Relaxed structures from a DFT study of Mo vacancy in Al8Mo3 (C2/m)

They can include metastable forms and reference structures, such as a clean host or a free molecule. Learned potentials proposed many of the starting structures, and made any amorphous part.

A periodic cell (Al72Mo26), relaxed in r2SCAN:
98
Lattice="0 10.8969 0 7.2788 0 9.8477 6.4837 -5.4485 -9.8477" pbc="T T T"
Al 5.795 0.105 -8.166
Al 5.795 3.527 -8.166
Al 5.782 -3.632 -8.079
Al 7.657 -1.806 -7.131
Al 7.657 5.438 -7.131
Al 7.679 1.816 -7.019
Mo 4.98 -1.795 -6.507
Mo 4.951 1.816 -6.482
Mo 4.98 5.426 -6.507
Al 6.83 -3.633 -5.344
Al 6.806 -0.037 -5.33
Al 6.806 3.668 -5.33
Al 8.833 -1.826 -4.515
Al 4.239 0.003 -4.515
Al 8.831 1.816 -4.498
Al 4.239 3.629 -4.515
Al 8.832 5.458 -4.515
Al 4.254 7.264 -4.524
Mo 10.687 -3.633 -3.354
Mo 6.105 -1.818 -3.358
Mo 10.681 0.004 -3.358
Mo 6.101 1.816 -3.362
Mo 10.681 3.628 -3.358
Mo 6.105 5.45 -3.358
Al 7.993 -3.633 -2.729
Al 3.4 -1.82 -2.746
Al 7.988 -0.001 -2.73
Al 3.391 1.816 -2.733
Al 7.988 3.632 -2.73
Al 3.4 5.452 -2.746
Al 9.884 -1.818 -1.762
Al 5.283 -0.003 -1.773
Al 5.282 3.635 -1.773
Al 9.884 5.45 -1.762
Al 5.291 7.264 -1.773
Al 9.928 1.816 -1.734
Al 11.838 -3.632 -0.888
Al 7.256 -1.818 -0.886
Al 2.657 -0.011 -0.893
Al 11.826 0.014 -0.891
Al 7.253 1.816 -0.896
Al 2.657 3.643 -0.893
Al 11.826 3.618 -0.891
Al 7.256 5.449 -0.886
Al 2.702 7.265 -0.894
Mo 4.598 -1.817 0.003
Mo 9.164 0 -0.003
Mo 4.586 1.816 -0.004
Mo 0 3.642 0
Mo 9.164 3.632 -0.003
Mo 4.598 5.448 0.003
Mo 9.175 7.264 0.004
Mo -0.001 10.887 -0.001
Al 11.105 -1.805 0.893
Al 6.505 0.001 0.885
Al 1.924 1.816 0.887
Al 11.059 1.816 0.893
Al 6.505 3.631 0.885
Al 11.105 5.437 0.893
Al 1.935 5.462 0.89
Al 6.508 7.264 0.895
Al 1.935 9.067 0.89
Al 3.833 7.264 1.733
Al 8.479 -1.814 1.772
Al 3.878 0.001 1.762
Al 8.47 1.816 1.772
Al 3.877 3.63 1.761
Al 8.479 5.446 1.772
Al 10.362 0.003 2.745
Al 5.769 1.816 2.728
Al 10.362 3.629 2.745
Al 5.773 5.448 2.73
Al 10.37 7.264 2.732
Al 5.773 9.081 2.73
Mo 7.656 0.001 3.357
Mo 3.074 1.816 3.353
Mo 7.657 3.63 3.357
Mo 3.081 5.452 3.357
Mo 7.66 7.264 3.361
Mo 3.081 9.077 3.357
Al 9.522 -1.819 4.514
Al 4.929 0.009 4.514
Al 9.507 1.816 4.524
Al 4.929 3.623 4.514
Al 9.522 5.451 4.514
Al 4.931 7.264 4.498
Al 6.932 1.816 5.343
Al 6.955 5.412 5.329
Al 6.955 9.117 5.329
Mo 8.781 -0.022 6.506
Mo 8.781 3.654 6.506
Mo 8.81 7.264 6.481
Al 6.082 7.264 7.019
Al 6.104 -0.011 7.13
Al 6.104 3.643 7.13
Al 7.98 1.816 8.078
Al 7.967 5.553 8.166
Al 7.967 8.976 8.165

A periodic cell (Al72Mo26), relaxed in r2SCAN:
98
Lattice="0 10.8969 0 7.2788 0 9.8477 6.4837 -5.4485 -9.8477" pbc="T T T"
Mo 6.479 -1.813 -9.837
Mo 6.479 5.445 -9.837
Al 5.777 -3.632 -8.069
Al 5.776 0.007 -8.081
Al 5.776 3.625 -8.081
Al 7.672 -1.817 -7.126
Al 7.663 1.816 -7.053
Al 7.672 5.449 -7.126
Mo 4.966 -1.801 -6.48
Mo 4.957 1.816 -6.46
Mo 4.966 5.433 -6.48
Al 6.831 -3.633 -5.329
Al 6.803 -0.038 -5.335
Al 6.803 3.67 -5.335
Al 8.836 -1.832 -4.512
Al 4.216 -0.04 -4.535
Al 8.971 1.816 -4.543
Al 4.216 3.672 -4.535
Al 8.835 5.464 -4.512
Al 4.241 7.264 -4.495
Mo 10.696 -3.633 -3.356
Mo 10.698 0.004 -3.363
Mo 10.698 3.628 -3.363
Mo 6.108 -1.816 -3.347
Mo 6.108 5.448 -3.347
Al 7.994 0.017 -2.752
Al 7.994 3.614 -2.752
Al 8.001 -3.633 -2.717
Al 3.421 -1.81 -2.705
Al 3.308 1.816 -2.713
Al 3.421 5.442 -2.705
Al 5.342 0.138 -1.894
Al 5.344 3.494 -1.893
Al 9.874 -1.812 -1.771
Al 9.848 1.816 -1.789
Al 9.873 5.444 -1.771
Al 5.297 7.264 -1.762
Al 11.84 -3.633 -0.884
Al 7.247 -1.796 -0.894
Al 2.682 -0.011 -0.88
Al 11.846 0.007 -0.887
Al 2.682 3.643 -0.88
Al 11.846 3.625 -0.887
Al 7.247 5.428 -0.894
Al 2.676 7.264 -0.888
Al 7.284 1.816 -0.83
Mo 9.179 -3.632 0.001
Mo 4.597 -1.793 -0.023
Mo 9.175 0.008 0.003
Mo 4.581 1.816 -0.022
Mo 9.175 3.624 0.003
Mo 4.597 5.424 -0.023
Mo 0.004 7.264 0.001
Al 11.091 -1.814 0.886
Al 6.49 -0.002 0.885
Al 1.91 1.816 0.881
Al 11.101 1.816 0.893
Al 6.49 3.634 0.885
Al 11.091 5.446 0.886
Al 1.915 5.461 0.896
Al 6.509 7.264 0.875
Al 1.915 9.068 0.897
Al 3.895 7.264 1.748
Al 8.465 -1.813 1.761
Al 3.882 0.001 1.759
Al 8.46 1.816 1.772
Al 3.882 3.631 1.759
Al 8.465 5.445 1.761
Al 10.341 -0.004 2.722
Al 5.772 1.816 2.733
Al 10.341 3.636 2.722
Al 5.774 5.442 2.725
Al 10.359 7.264 2.73
Al 5.774 9.087 2.725
Mo 7.658 0.002 3.359
Mo 3.073 1.816 3.35
Mo 7.658 3.629 3.358
Mo 3.08 5.451 3.356
Mo 7.661 7.264 3.354
Mo 3.08 9.078 3.356
Al 9.509 -1.825 4.518
Al 4.932 -0.002 4.511
Al 9.522 1.816 4.511
Al 4.932 3.634 4.511
Al 9.509 5.457 4.518
Al 4.985 7.264 4.497
Al 6.931 1.816 5.333
Al 6.943 5.441 5.341
Al 6.943 9.087 5.341
Mo 8.794 0.003 6.497
Mo 8.793 3.629 6.497
Mo 8.797 7.264 6.499
Al 6.095 0 7.12
Al 6.095 3.632 7.12
Al 6.108 7.264 7.118
Al 7.966 1.816 8.094
Al 7.986 5.445 8.083
Al 7.986 9.084 8.082

A periodic cell (Al72Mo26), relaxed in r2SCAN:
98
Lattice="0 10.8969 0 7.2788 0 9.8477 6.4837 -5.4485 -9.8477" pbc="T T T"
Mo 6.484 1.815 -9.838
Al 5.764 -3.642 -8.092
Al 5.788 -0.005 -8.092
Al 5.773 3.629 -8.079
Al 7.694 -1.868 -7.181
Al 7.69 5.501 -7.172
Al 7.677 1.81 -7.076
Mo 4.969 -1.82 -6.504
Mo 4.967 5.445 -6.481
Mo 4.994 1.795 -6.426
Al 6.863 -0.175 -5.428
Al 6.861 3.795 -5.434
Al 6.825 -3.622 -5.319
Al 4.191 -0.143 -4.58
Al 8.862 -1.867 -4.521
Al 8.929 1.816 -4.545
Al 4.241 3.712 -4.499
Al 8.83 5.485 -4.499
Al 4.234 7.265 -4.484
Al 6.104 1.766 -3.822
Mo 10.696 -3.639 -3.352
Mo 10.703 -0.002 -3.36
Mo 10.677 3.626 -3.367
Mo 6.093 5.449 -3.353
Mo 6.085 -1.767 -3.336
Al 8.034 -0.033 -2.798
Al 3.324 1.824 -2.806
Al 7.912 3.615 -2.755
Al 7.976 -3.622 -2.7
Al 3.427 -1.794 -2.675
Al 3.458 5.428 -2.648
Al 9.895 -1.818 -1.762
Al 9.877 1.827 -1.782
Mo 5.301 3.101 -1.767
Al 9.831 5.439 -1.775
Al 5.285 0.277 -1.687
Al 5.299 7.279 -1.749
Al 11.838 -3.641 -0.895
Al 7.229 -1.764 -0.896
Al 2.657 0.004 -0.879
Al 11.855 0.007 -0.889
Al 2.744 3.599 -0.897
Al 11.842 3.63 -0.887
Al 7.191 5.398 -0.899
Al 2.677 7.274 -0.874
Al 7.325 1.853 -0.825
Mo 9.178 -3.625 -0.003
Mo 4.59 -1.775 -0.003
Mo 13.754 -1.82 0.001
Mo 9.166 0.018 -0.013
Mo 9.212 3.643 0.032
Mo 13.74 5.438 0
Mo 4.576 5.5 0.043
Al 6.477 3.617 0.845
Al 11.086 -1.819 0.872
Al 6.51 0.004 0.917
Al 1.888 1.81 0.862
Al 11.101 1.815 0.894
Al 1.944 5.443 0.886
Al 11.086 5.444 0.882
Al 6.505 7.276 0.875
Al 1.922 9.084 0.901
Al 3.904 0.135 1.646
Al 8.415 1.826 1.747
Al 3.907 3.533 1.664
Al 8.429 5.451 1.744
Al 8.45 -1.814 1.752
Al 3.885 7.283 1.779
Al 10.344 -0.011 2.716
Al 10.349 3.642 2.717
Al 5.757 5.437 2.696
Al 10.351 7.256 2.712
Al 5.762 9.1 2.726
Al 5.784 1.813 2.817
Mo 3.073 9.122 3.346
Mo 7.681 0 3.378
Mo 3.073 1.823 3.359
Mo 7.664 3.627 3.364
Mo 3.073 5.423 3.354
Mo 7.664 7.268 3.359
Al 9.492 -1.86 4.511
Al 4.912 -0.026 4.521
Al 9.526 1.829 4.5
Al 4.932 3.667 4.514
Al 9.514 5.465 4.525
Al 4.972 7.255 4.5
Al 6.947 5.448 5.342
Al 6.937 9.076 5.346
Al 6.931 1.813 5.353
Mo 8.795 0 6.498
Mo 8.777 3.641 6.487
Mo 8.796 7.265 6.507
Al 6.09 -0.005 7.126
Al 6.104 3.632 7.124
Al 6.109 7.265 7.125
Al 8.016 1.82 8.109
Al 8.019 5.444 8.103
Al 7.989 9.077 8.094

A periodic cell (Al72Mo26), relaxed in r2SCAN:
98
Lattice="0 10.8969 0 7.2788 0 9.8477 6.4837 -5.4485 -9.8477" pbc="T T T"
Al 5.792 -3.645 -8.106
Al 5.792 0.011 -8.106
Al 5.745 3.631 -8.057
Al 7.704 -1.817 -7.241
Al 7.607 1.937 -6.912
Al 7.607 5.326 -6.912
Mo 4.97 -1.817 -6.519
Mo 4.919 1.76 -6.504
Mo 4.919 5.503 -6.504
Al 6.846 -3.467 -5.418
Al 6.846 -0.167 -5.418
Al 4.207 -0.088 -4.559
Al 4.125 3.631 -4.649
Al 4.207 7.351 -4.559
Al 8.876 -1.817 -4.504
Al 8.963 1.754 -4.522
Al 8.963 5.509 -4.522
Al 6.153 2.025 -4.089
Al 6.153 5.238 -4.089
Mo 10.709 -3.631 -3.357
Mo 10.709 -0.003 -3.357
Mo 10.68 3.632 -3.382
Mo 6.085 -1.817 -3.329
Al 7.98 -3.641 -2.755
Al 7.98 0.007 -2.755
Al 7.966 3.632 -2.814
Al 3.453 -1.817 -2.657
Al 3.416 1.841 -2.675
Al 3.416 5.422 -2.675
Mo 5.364 3.631 -2.182
Al 9.87 -1.817 -1.773
Al 5.342 0.168 -1.827
Al 9.87 1.821 -1.776
Al 9.87 5.442 -1.776
Al 5.341 7.095 -1.828
Al 11.85 -3.639 -0.897
Al 7.217 -1.817 -0.901
Al 2.707 -0.009 -0.857
Al 11.85 0.005 -0.897
Al 7.165 1.923 -0.885
Al 11.841 3.632 -0.899
Al 7.166 5.34 -0.885
Al 2.707 7.272 -0.857
Al 2.759 3.631 -0.805
Mo 4.604 -1.817 -0.013
Mo 13.752 -1.817 0.01
Mo 9.15 0.014 -0.028
Mo 13.75 1.831 -0.007
Mo 9.162 3.631 0.001
Mo 13.75 5.432 -0.007
Mo 9.15 7.249 -0.028
Mo 4.554 1.794 0.114
Mo 4.554 5.469 0.114
Al 11.074 -1.817 0.848
Al 6.478 0.017 0.869
Al 1.913 1.734 0.924
Al 11.08 1.814 0.866
Al 6.431 3.632 0.904
Al 11.08 5.449 0.867
Al 1.913 5.529 0.924
Al 6.478 7.246 0.869
Al 1.897 9.08 0.944
Al 8.437 -1.817 1.726
Al 8.424 1.826 1.744
Al 8.424 5.437 1.744
Al 3.873 -0.026 1.786
Al 3.867 3.632 1.806
Al 3.873 7.289 1.786
Al 10.332 -0.017 2.673
Al 5.77 1.812 2.724
Al 10.33 3.631 2.672
Al 5.769 5.451 2.724
Al 10.332 7.28 2.673
Al 5.791 9.08 2.726
Mo 7.672 -0.003 3.363
Mo 3.072 1.813 3.381
Mo 7.663 3.632 3.375
Mo 3.072 5.45 3.381
Mo 7.672 7.266 3.363
Mo 3.143 9.08 3.421
Al 9.493 -1.817 4.498
Al 4.995 0.016 4.514
Al 9.525 1.789 4.491
Al 4.959 3.631 4.515
Al 9.525 5.474 4.491
Al 4.995 7.247 4.514
Al 6.963 1.824 5.347
Al 6.963 5.439 5.347
Al 6.966 9.08 5.355
Mo 8.83 0.008 6.507
Mo 8.839 3.631 6.509
Mo 8.83 7.256 6.507
Al 6.12 0.001 7.136
Al 6.126 3.631 7.134
Al 6.12 7.262 7.136
Al 8.029 1.821 8.118
Al 8.029 5.442 8.118
Al 8.019 9.08 8.091

A periodic cell (Al72Mo26), relaxed in r2SCAN:
98
Lattice="0 10.8969 0 7.2788 0 9.8477 6.4837 -5.4485 -9.8477" pbc="T T T"
Mo 6.483 1.819 -9.843
Al 5.754 -3.629 -8.128
Al 5.773 0.004 -8.085
Al 5.757 3.633 -8.108
Al 7.682 -1.869 -7.175
Al 7.666 5.506 -7.154
Al 7.641 1.833 -7.036
Mo 4.967 -1.829 -6.499
Mo 4.976 1.816 -6.46
Mo 4.946 5.468 -6.537
Al 6.855 -0.171 -5.409
Al 6.784 3.874 -5.372
Al 6.798 -3.628 -5.322
Al 4.205 3.731 -4.567
Al 8.86 -1.85 -4.501
Al 4.196 -0.106 -4.547
Al 8.919 1.771 -4.511
Al 8.976 5.517 -4.523
Al 4.222 7.287 -4.542
Al 6.104 1.827 -3.862
Mo 10.724 -3.635 -3.351
Mo 10.705 -0.006 -3.352
Mo 10.695 3.629 -3.368
Mo 6.088 -1.829 -3.324
Al 7.945 3.69 -2.826
Al 7.986 -3.66 -2.73
Al 3.448 -1.843 -2.665
Al 7.999 -0.021 -2.747
Al 3.422 1.851 -2.697
Al 3.392 5.419 -2.673
Mo 5.365 3.611 -2.121
Al 5.349 7.069 -1.879
Al 9.872 -1.825 -1.77
Al 5.329 0.115 -1.788
Al 9.84 1.828 -1.786
Al 9.844 5.435 -1.784
Al 11.85 -3.639 -0.895
Al 7.224 -1.832 -0.895
Al 2.706 -0.003 -0.871
Al 11.845 0.007 -0.892
Al 7.18 1.917 -0.902
Al 11.842 3.628 -0.897
Al 7.197 5.34 -0.882
Al 2.701 7.255 -0.859
Al 2.764 3.635 -0.84
Mo 13.751 -1.815 0.012
Mo 0.01 -0.003 -0.007
Mo 9.16 0.014 -0.017
Mo 9.178 3.631 0.03
Mo 9.163 7.247 -0.014
Mo 4.6 9.063 -0.017
Mo 4.563 1.803 0.092
Mo 4.564 5.464 0.084
Al 11.073 -1.81 0.862
Al 6.488 0.017 0.869
Al 1.934 1.811 0.866
Al 11.088 1.816 0.88
Al 6.449 3.629 0.905
Al 11.082 5.443 0.866
Al 1.913 5.466 0.912
Al 6.478 7.241 0.868
Al 1.907 9.07 0.904
Al 8.438 -1.818 1.733
Al 3.885 -0.028 1.777
Al 8.431 1.821 1.755
Al 3.875 3.637 1.802
Al 8.429 5.44 1.756
Al 3.871 7.283 1.792
Al 10.338 -0.01 2.706
Al 5.771 1.808 2.729
Al 10.334 3.634 2.691
Al 5.766 5.454 2.734
Al 10.331 7.271 2.682
Al 5.783 9.077 2.727
Mo 7.674 -0.005 3.367
Mo 3.088 1.809 3.367
Mo 7.665 3.63 3.376
Mo 3.058 5.447 3.384
Mo 7.665 7.265 3.364
Mo 3.036 9.097 3.41
Al 9.498 -1.839 4.509
Al 4.992 0.002 4.519
Al 9.545 1.83 4.516
Al 4.954 3.629 4.522
Al 9.519 5.46 4.503
Al 4.966 7.26 4.522
Al 6.964 1.821 5.348
Al 6.95 5.441 5.348
Al 6.956 9.077 5.355
Mo 8.837 0.007 6.502
Mo 8.817 3.635 6.51
Mo 8.814 7.248 6.507
Al 6.124 -0.002 7.133
Al 6.119 3.633 7.135
Al 6.111 7.26 7.132
Al 8.018 1.825 8.103
Al 8.011 5.44 8.115
Al 8.012 9.078 8.084

A periodic cell (Al72Mo26), relaxed in r2SCAN:
98
Lattice="0 10.8969 0 7.2788 0 9.8477 6.4837 -5.4485 -9.8477" pbc="T T T"
Mo 6.477 -1.87 -9.835
Al 6.486 1.972 -9.834
Al 5.788 -3.664 -8.08
Al 5.778 -0.026 -8.063
Al 5.771 3.654 -8.023
Al 7.663 -1.83 -7.148
Al 7.661 1.827 -7.083
Al 7.677 5.453 -7.092
Mo 4.976 -1.833 -6.474
Mo 4.954 1.806 -6.466
Mo 4.957 5.458 -6.453
Al 6.881 -3.616 -5.334
Al 6.833 -0.026 -5.334
Al 6.817 3.641 -5.312
Al 8.849 -1.812 -4.509
Al 4.256 0.021 -4.514
Al 8.825 1.814 -4.508
Al 4.223 3.621 -4.487
Al 8.841 5.449 -4.497
Al 4.379 7.276 -4.519
Mo 10.698 -3.636 -3.354
Mo 6.142 -1.812 -3.362
Mo 10.673 -0.011 -3.361
Mo 6.114 1.819 -3.357
Mo 6.12 5.45 -3.366
Mo 10.697 3.619 -3.345
Al 3.454 -1.817 -2.798
Al 3.346 5.48 -2.753
Al 8.016 -3.629 -2.722
Al 8.008 0.002 -2.721
Al 3.402 1.802 -2.715
Al 7.994 3.627 -2.716
Al 9.922 -1.816 -1.75
Al 5.295 -0.004 -1.776
Al 5.247 3.638 -1.787
Al 9.873 5.452 -1.77
Al 5.28 7.255 -1.799
Al 9.916 1.809 -1.731
Al 11.857 -3.651 -0.892
Al 7.272 -1.819 -0.892
Al 2.638 -0.061 -0.924
Al 11.94 -0.004 -0.901
Al 7.255 1.819 -0.893
Al 2.614 3.663 -0.924
Al 11.811 3.674 -0.885
Al 7.256 5.449 -0.892
Al 2.725 7.236 -0.879
Mo 9.182 -3.631 -0.002
Mo 9.186 0.003 0.005
Mo 4.593 1.806 -0.011
Mo 9.16 3.642 0.007
Mo 4.605 5.439 0.006
Mo 4.567 9.062 -0.025
Al 1.874 5.423 0.812
Al 11.114 -1.828 0.888
Al 6.505 0.006 0.87
Al 1.921 1.793 0.858
Al 11.075 1.831 0.906
Al 6.5 3.629 0.876
Al 11.083 5.459 0.908
Al 6.505 7.266 0.879
Al 1.937 9.124 0.928
Al 8.468 -1.814 1.744
Al 3.854 3.627 1.734
Al 3.834 7.258 1.74
Al 3.891 0 1.759
Al 8.471 1.819 1.775
Al 8.451 5.451 1.751
Al 10.362 -0.018 2.738
Al 5.773 1.824 2.719
Al 10.353 3.634 2.748
Al 5.749 5.438 2.697
Al 5.751 9.084 2.697
Al 10.341 7.273 2.782
Mo 7.655 -0.009 3.344
Mo 3.053 5.455 3.337
Mo 7.636 7.275 3.344
Mo 3.083 1.814 3.352
Mo 7.66 3.647 3.368
Mo 3.081 9.082 3.374
Al 9.481 -1.822 4.535
Al 4.918 0.023 4.509
Al 9.523 1.799 4.517
Al 4.935 3.627 4.52
Al 9.482 5.449 4.519
Al 4.931 7.244 4.479
Al 6.892 9.148 5.24
Al 6.941 5.419 5.318
Al 6.934 1.81 5.351
Mo 8.798 -0.018 6.474
Mo 8.796 3.613 6.471
Al 6.019 7.231 7.003
Al 6.131 -0.033 7.136
Al 6.157 3.648 7.159
Al 8.085 8.76 7.73
Mo 8.019 5.87 7.977
Al 7.987 1.788 8.07
Mo 7.285 10.839 9.814

A periodic cell (Al72Mo26), relaxed in r2SCAN:
98
Lattice="0 10.8969 0 7.2788 0 9.8477 6.4837 -5.4485 -9.8477" pbc="T T T"
Al 5.763 -3.609 -8.092
Al 5.774 0.027 -8.072
Al 5.768 3.638 -8.095
Al 7.685 5.513 -7.197
Al 7.674 -1.833 -7.144
Al 7.663 1.83 -7.062
Mo 4.966 -1.787 -6.482
Mo 4.964 5.459 -6.521
Mo 4.984 1.845 -6.417
Al 6.833 -0.099 -5.366
Al 6.86 3.83 -5.436
Al 6.827 -3.636 -5.321
Al 4.179 3.79 -4.562
Al 8.836 -1.845 -4.51
Al 4.198 -0.063 -4.511
Al 8.94 1.834 -4.544
Al 8.852 5.517 -4.528
Al 4.239 7.255 -4.492
Al 6.056 2.04 -3.653
Mo 10.673 0.017 -3.352
Mo 10.682 3.643 -3.358
Mo 6.124 5.448 -3.405
Mo 10.701 -3.617 -3.349
Mo 6.097 -1.824 -3.338
Al 8.02 3.705 -2.768
Al 7.984 -3.638 -2.701
Al 3.422 -1.824 -2.687
Al 7.979 -0.005 -2.738
Al 3.409 1.875 -2.66
Al 3.474 5.421 -2.649
Al 9.882 -1.808 -1.755
Al 5.306 0.104 -1.805
Al 9.832 1.828 -1.784
Al 9.888 5.468 -1.754
Al 5.302 7.218 -1.756
Al 11.846 -3.615 -0.883
Al 7.235 -1.802 -0.886
Al 2.693 0.008 -0.877
Al 11.844 0.024 -0.887
Al 7.188 1.876 -0.868
Al 11.841 3.634 -0.895
Al 2.768 3.651 -0.858
Al 7.169 5.383 -0.916
Al 2.683 7.266 -0.876
Mo 13.754 -5.439 0.004
Mo 9.173 -3.622 0.003
Mo 4.592 -1.807 -0.008
Mo 13.752 -1.795 0.013
Mo 9.163 0.022 -0.002
Mo 13.756 1.829 0.003
Mo 9.144 3.627 -0.02
Mo 4.574 5.477 0.042
Mo 4.559 1.781 0.074
Al 11.082 -1.79 0.884
Al 6.487 0.014 0.882
Al 1.926 1.845 0.862
Al 11.084 1.831 0.888
Al 6.436 3.635 0.882
Al 1.917 5.467 0.902
Al 11.076 5.455 0.874
Al 6.495 7.263 0.873
Al 1.914 9.076 0.889
Al 8.43 5.447 1.741
Al 8.449 -1.8 1.755
Al 3.883 0.006 1.765
Al 8.439 1.831 1.764
Al 3.876 3.646 1.754
Al 3.884 7.276 1.766
Al 10.339 0.013 2.734
Al 5.768 1.826 2.727
Al 10.334 3.653 2.725
Al 5.765 5.453 2.725
Al 10.35 7.278 2.707
Al 5.776 9.097 2.725
Mo 7.667 0.013 3.369
Mo 3.079 1.832 3.357
Mo 7.662 3.643 3.369
Mo 3.058 5.46 3.377
Mo 7.661 7.275 3.357
Mo 3.062 9.098 3.361
Al 9.507 -1.828 4.516
Al 4.941 0.012 4.514
Al 9.533 1.837 4.531
Al 4.933 3.646 4.517
Al 9.487 5.496 4.511
Al 4.973 7.277 4.503
Al 6.947 1.834 5.341
Al 6.946 5.451 5.348
Al 6.951 9.101 5.35
Mo 8.818 0.022 6.501
Mo 8.83 3.645 6.51
Mo 8.795 7.27 6.506
Al 6.105 0.019 7.124
Al 6.103 3.647 7.13
Al 6.104 7.271 7.122
Al 8 1.837 8.101
Al 8.015 5.45 8.1
Al 7.996 9.097 8.083
